Relaxed crystal structures

KNb4O4N (P4/mmm), relaxed in r2SCAN:
{"group": "P4/mmm", "cell": {"a": 4.16, "c": 7.815}, "sites": [["K", "1a", 0, 0, 0], ["Nb", "2e", 0, 0.5, 0.5], ["Nb", "2h", 0.5, 0.5, 0.2365], ["O", "4i", 0, 0.5, 0.2263], ["N", "1b", 0, 0, 0.5]]}

Ba2Nb7O6N4 (I4/mmm), relaxed in r2SCAN:
{"group": "I4/mmm", "cell": {"a": 4.185, "c": 30.253}, "sites": [["Ba", "4e", 0, 0, 0.2966], ["Nb", "2a", 0, 0, 0], ["Nb", "8g", 0, 0.5, 0.0689], ["Nb", "4e", 0, 0, 0.1409], ["O", "8g", 0, 0.5, 0.1431], ["O", "4e", 0, 0, 0.2085], ["N", "4c", 0, 0.5, 0], ["N", "4e", 0, 0, 0.4258]]}

BaNb4O3N2 (I4/mmm), relaxed in r2SCAN:
{"group": "I4/mmm", "cell": {"a": 4.294, "c": 30.077}, "sites": [["Ba", "4e", 0, 0, 0.2967], ["Nb", "2a", 0, 0, 0], ["Nb", "2b", 0, 0, 0.5], ["Nb", "8g", 0, 0.5, 0.0734], ["Nb", "4e", 0, 0, 0.1426], ["O", "8g", 0, 0.5, 0.1448], ["O", "4e", 0, 0, 0.2096], ["N", "4c", 0, 0.5, 0], ["N", "4e", 0, 0, 0.0704]]}

K2Nb5O8 (P4mm), relaxed in r2SCAN:
{"group": "P4mm", "cell": {"a": 4.122, "c": 12.115}, "sites": [["K", "1a", 0, 0, 0], ["K", "1a", 0, 0, 0.6696], ["Nb", "1b", 0.5, 0.5, 0.1646], ["Nb", "2c", 0.5, 0, 0.332], ["Nb", "1b", 0.5, 0.5, 0.5009], ["Nb", "1b", 0.5, 0.5, 0.8298], ["O", "2c", 0.5, 0, 0.1571], ["O", "1a", 0, 0, 0.3321], ["O", "2c", 0.5, 0, 0.5049], ["O", "1b", 0.5, 0.5, 0.6789], ["O", "2c", 0.5, 0, 0.8482]]}

K2Nb5O8 (P4/mmm), relaxed in r2SCAN:
{"group": "P4/mmm", "cell": {"a": 4.119, "c": 24.264}, "sites": [["K", "1a", 0, 0, 0], ["K", "1b", 0, 0, 0.5], ["K", "2g", 0, 0, 0.3305], ["Nb", "2h", 0.5, 0.5, 0.078], ["Nb", "4i", 0, 0.5, 0.1626], ["Nb", "2h", 0.5, 0.5, 0.2465], ["Nb", "2h", 0.5, 0.5, 0.4109], ["O", "4i", 0, 0.5, 0.0752], ["O", "2g", 0, 0, 0.1624], ["O", "4i", 0, 0.5, 0.2489], ["O", "2h", 0.5, 0.5, 0.3361], ["O", "4i", 0, 0.5, 0.4225]]}

Cs2Nb5O8 (P4/mmm), relaxed in r2SCAN:
{"group": "P4/mmm", "cell": {"a": 4.135, "c": 27.183}, "sites": [["Cs", "1a", 0, 0, 0], ["Cs", "1b", 0, 0, 0.5], ["Cs", "2g", 0, 0, 0.3234], ["Nb", "2h", 0.5, 0.5, 0.0905], ["Nb", "4i", 0, 0.5, 0.1649], ["Nb", "2h", 0.5, 0.5, 0.2393], ["Nb", "2h", 0.5, 0.5, 0.4011], ["O", "4i", 0, 0.5, 0.0872], ["O", "2g", 0, 0, 0.1649], ["O", "4i", 0, 0.5, 0.2416], ["O", "2h", 0.5, 0.5, 0.3352], ["O", "4i", 0, 0.5, 0.4134]]}

BaNb2O3 (I4/mmm), relaxed in r2SCAN:
{"group": "I4/mmm", "cell": {"a": 4.089, "c": 64.196}, "sites": [["Ba", "4e", 0, 0, 0.3996], ["Ba", "4e", 0, 0, 0.3347], ["Ba", "4e", 0, 0, 0.2718], ["Nb", "2a", 0, 0, 0], ["Nb", "2b", 0, 0, 0.5], ["Nb", "8g", 0, 0.5, 0.0364], ["Nb", "4e", 0, 0, 0.0678], ["Nb", "4e", 0, 0, 0.1335], ["Nb", "4e", 0, 0, 0.1978], ["O", "8g", 0, 0.5, 0.0697], ["O", "8g", 0, 0.5, 0.1339], ["O", "8g", 0, 0.5, 0.1977], ["O", "4e", 0, 0, 0.1024], ["O", "4e", 0, 0, 0.1656], ["O", "4e", 0, 0, 0.2299]]}

SrNb2O3 (I4/mmm), relaxed in r2SCAN:
{"group": "I4/mmm", "cell": {"a": 4.082, "c": 21.002}, "sites": [["Sr", "4e", 0, 0, 0.313], ["Nb", "4c", 0, 0.5, 0], ["Nb", "4e", 0, 0, 0.0997], ["O", "8g", 0, 0.5, 0.1031], ["O", "4e", 0, 0, 0.1988]]}

SrNb2O3 (I4/mmm), relaxed in r2SCAN:
{"group": "I4/mmm", "cell": {"a": 4.034, "c": 62.911}, "sites": [["Sr", "4e", 0, 0, 0.3988], ["Sr", "4e", 0, 0, 0.3333], ["Sr", "4e", 0, 0, 0.2711], ["Nb", "2a", 0, 0, 0], ["Nb", "2b", 0, 0, 0.5], ["Nb", "8g", 0, 0.5, 0.0377], ["Nb", "4e", 0, 0, 0.0699], ["Nb", "4e", 0, 0, 0.1356], ["Nb", "4e", 0, 0, 0.2], ["O", "8g", 0, 0.5, 0.0725], ["O", "8g", 0, 0.5, 0.1364], ["O", "8g", 0, 0.5, 0.1998], ["O", "4e", 0, 0, 0.1043], ["O", "4e", 0, 0, 0.1679], ["O", "4e", 0, 0, 0.2327]]}

BaNb2O3 (Cmcm), relaxed in r2SCAN:
{"group": "Cmcm", "cell": {"a": 4.119, "b": 42.576, "c": 4.132}, "sites": [["Ba", "4c", 0, 0.3782, 0.25], ["Ba", "4c", 0, 0.2833, 0.25], ["Nb", "4c", 0, 0.5267, 0.25], ["Nb", "4c", 0, 0.9732, 0.25], ["Nb", "4c", 0, 0.0739, 0.25], ["Nb", "4c", 0, 0.1719, 0.25], ["O", "4c", 0, 0.5768, 0.25], ["O", "4c", 0, 0.9235, 0.25], ["O", "4c", 0, 0.1259, 0.25], ["O", "4c", 0, 0.6726, 0.25], ["O", "4c", 0, 0.8274, 0.25], ["O", "4c", 0, 0.2197, 0.25]]}

Rb2Nb5O8 (P4/mmm), relaxed in r2SCAN:
{"group": "P4/mmm", "cell": {"a": 4.127, "c": 25.413}, "sites": [["Rb", "1a", 0, 0, 0], ["Rb", "1b", 0, 0, 0.5], ["Rb", "2g", 0, 0, 0.3286], ["Nb", "2h", 0.5, 0.5, 0.0854], ["Nb", "4i", 0, 0.5, 0.1654], ["Nb", "2h", 0.5, 0.5, 0.2457], ["Nb", "2h", 0.5, 0.5, 0.4055], ["O", "4i", 0, 0.5, 0.0822], ["O", "2g", 0, 0, 0.1654], ["O", "4i", 0, 0.5, 0.2477], ["O", "2h", 0.5, 0.5, 0.3341], ["O", "4i", 0, 0.5, 0.4176]]}

Cs3Nb8O12 (I4/mmm), relaxed in r2SCAN:
{"group": "I4/mmm", "cell": {"a": 4.159, "c": 42.091}, "sites": [["Cs", "2a", 0, 0, 0], ["Cs", "4e", 0, 0, 0.2162], ["Nb", "4e", 0, 0, 0.4407], ["Nb", "8g", 0, 0.5, 0.1057], ["Nb", "4e", 0, 0, 0.3395], ["O", "8g", 0, 0.5, 0.056], ["O", "4e", 0, 0, 0.1074], ["O", "8g", 0, 0.5, 0.156], ["O", "4e", 0, 0, 0.2956]]}

Cs3Nb8O12 (I4mm), relaxed in PBEsol:
{"group": "I4mm", "cell": {"a": 4.116, "c": 40.86}, "sites": [["Cs", "2a", 0, 0, 0], ["Cs", "2a", 0, 0, 0.2151], ["Cs", "2a", 0, 0, 0.7845], ["Nb", "2a", 0, 0, 0.5505], ["Nb", "2a", 0, 0, 0.4497], ["Nb", "2a", 0, 0, 0.6583], ["Nb", "2a", 0, 0, 0.3415], ["Nb", "4b", 0, 0.5, 0.1024], ["Nb", "4b", 0, 0.5, 0.8976], ["O", "4b", 0, 0.5, 0.0518], ["O", "4b", 0, 0.5, 0.9482], ["O", "4b", 0, 0.5, 0.1543], ["O", "4b", 0, 0.5, 0.8459], ["O", "2a", 0, 0, 0.5001], ["O", "2a", 0, 0, 0.7037], ["O", "2a", 0, 0, 0.2962], ["O", "2a", 0, 0, 0.1038]]}

Cs5Nb14O20 (I4/mmm), relaxed in PBEsol:
{"group": "I4/mmm", "cell": {"a": 4.169, "c": 68.733}, "sites": [["Cs", "2a", 0, 0, 0], ["Cs", "4e", 0, 0, 0.4594], ["Cs", "4e", 0, 0, 0.2703], ["Nb", "4e", 0, 0, 0.0711], ["Nb", "8g", 0, 0.5, 0.1022], ["Nb", "4e", 0, 0, 0.1337], ["Nb", "8g", 0, 0.5, 0.1641], ["Nb", "4e", 0, 0, 0.1961], ["O", "4e", 0, 0, 0.0432], ["O", "8g", 0, 0.5, 0.0722], ["O", "4e", 0, 0, 0.3968], ["O", "8g", 0, 0.5, 0.1332], ["O", "4e", 0, 0, 0.3363], ["O", "8g", 0, 0.5, 0.1941], ["O", "4e", 0, 0, 0.2231]]}

Rb3Nb8O12 (I4/mmm), relaxed in r2SCAN:
{"group": "I4/mmm", "cell": {"a": 4.149, "c": 39.698}, "sites": [["Rb", "2a", 0, 0, 0], ["Rb", "4e", 0, 0, 0.216], ["Nb", "4e", 0, 0, 0.4446], ["Nb", "8g", 0, 0.5, 0.1051], ["Nb", "4e", 0, 0, 0.3364], ["O", "8g", 0, 0.5, 0.0523], ["O", "4e", 0, 0, 0.1071], ["O", "8g", 0, 0.5, 0.1585], ["O", "4e", 0, 0, 0.2899]]}

Rb3Nb8O12 (I4/mmm), relaxed in PBEsol:
{"group": "I4/mmm", "cell": {"a": 4.13, "c": 39.351}, "sites": [["Rb", "2a", 0, 0, 0], ["Rb", "4e", 0, 0, 0.2157], ["Nb", "4e", 0, 0, 0.445], ["Nb", "8g", 0, 0.5, 0.1052], ["Nb", "4e", 0, 0, 0.3367], ["O", "8g", 0, 0.5, 0.0521], ["O", "4e", 0, 0, 0.107], ["O", "8g", 0, 0.5, 0.1585], ["O", "4e", 0, 0, 0.2897]]}

Rb3Nb8O12 (I4mm), relaxed in r2SCAN:
{"group": "I4mm", "cell": {"a": 4.151, "c": 39.807}, "sites": [["Rb", "2a", 0, 0, 0], ["Rb", "2a", 0, 0, 0.322], ["Rb", "2a", 0, 0, 0.8904], ["Nb", "2a", 0, 0, 0.5571], ["Nb", "4b", 0, 0.5, 0.1064], ["Nb", "2a", 0, 0, 0.6627], ["Nb", "4b", 0, 0.5, 0.2144], ["Nb", "2a", 0, 0, 0.7705], ["Nb", "2a", 0, 0, 0.4414], ["O", "4b", 0, 0.5, 0.0542], ["O", "2a", 0, 0, 0.1095], ["O", "4b", 0, 0.5, 0.1604], ["O", "2a", 0, 0, 0.214], ["O", "4b", 0, 0.5, 0.2666], ["O", "2a", 0, 0, 0.8175], ["O", "4b", 0, 0.5, 0.9482], ["O", "2a", 0, 0, 0.3967]]}

Rb3Nb8O12 (P4mm), relaxed in r2SCAN:
{"group": "P4mm", "cell": {"a": 4.167, "c": 40.309}, "sites": [["Rb", "1a", 0, 0, 0], ["Rb", "1a", 0, 0, 0.2064], ["Rb", "1a", 0, 0, 0.4117], ["Rb", "1a", 0, 0, 0.6177], ["Rb", "1a", 0, 0, 0.8228], ["Rb", "1b", 0.5, 0.5, 0.8913], ["Nb", "1b", 0.5, 0.5, 0.0541], ["Nb", "1b", 0.5, 0.5, 0.1567], ["Nb", "1b", 0.5, 0.5, 0.2564], ["Nb", "1b", 0.5, 0.5, 0.3616], ["Nb", "1b", 0.5, 0.5, 0.4614], ["Nb", "1b", 0.5, 0.5, 0.5678], ["Nb", "1b", 0.5, 0.5, 0.668], ["Nb", "1b", 0.5, 0.5, 0.7756], ["Nb", "2c", 0.5, 0, 0.103], ["Nb", "2c", 0.5, 0, 0.309], ["Nb", "2c", 0.5, 0, 0.5149], ["Nb", "2c", 0.5, 0, 0.7202], ["O", "2c", 0.5, 0, 0.0504], ["O", "2c", 0.5, 0, 0.1546], ["O", "2c", 0.5, 0, 0.257], ["O", "2c", 0.5, 0, 0.3608], ["O", "2c", 0.5, 0, 0.4629], ["O", "2c", 0.5, 0, 0.5668], ["O", "2c", 0.5, 0, 0.6685], ["O", "2c", 0.5, 0, 0.7729], ["O", "1a", 0, 0, 0.1035], ["O", "1a", 0, 0, 0.3089], ["O", "1a", 0, 0, 0.5147], ["O", "1a", 0, 0, 0.7213], ["O", "1b", 0.5, 0.5, 0.2057], ["O", "1b", 0.5, 0.5, 0.4121], ["O", "1b", 0.5, 0.5, 0.6177], ["O", "1b", 0.5, 0.5, 0.8229]]}
